Relaxed structures: NiGa5 with Co on 1 of 4 Ni sites and In on 6 of 20 Ga sites

The cell and atoms relaxed within their starting symmetry. The learned potential PET-MAD chose the sites of any additives.

The crystal (CoGa14In6Ni3), relaxed in r2SCAN:
24
Lattice="6.5894 0.0942 -0.0626 -0.407 6.8837 0.0374 -0.0828 0.0438 9.2868" pbc="T T T"
Ni 1.362 5.117 0.062
Ga 5.743 4.106 0.676
In 3.793 6.1 0.916
In 6.301 1.733 2.263
In 3.355 1.866 2.27
Ga 1.416 3.918 2.301
Ga 1.231 6.466 2.361
In 5.448 4.409 3.662
Ga 3.462 6.362 3.92
Ni 1.268 5.266 4.61
Ga -0.019 0.143 4.717
Ni 4.72 1.821 4.721
Ga 2.871 3.443 4.652
Ga 2.463 0.884 5.638
Ga 0.405 2.741 5.615
Ga 4.615 3.098 6.949
In 2.77 5.193 6.942
Ga 4.946 0.548 6.964
In -0.215 5.246 7.002
Ga 2.579 0.852 8.318
Ga 0.488 2.65 8.298
Ga 0.104 0.112 9.25
Co 4.828 1.821 9.153
Ga 2.995 3.432 9.193
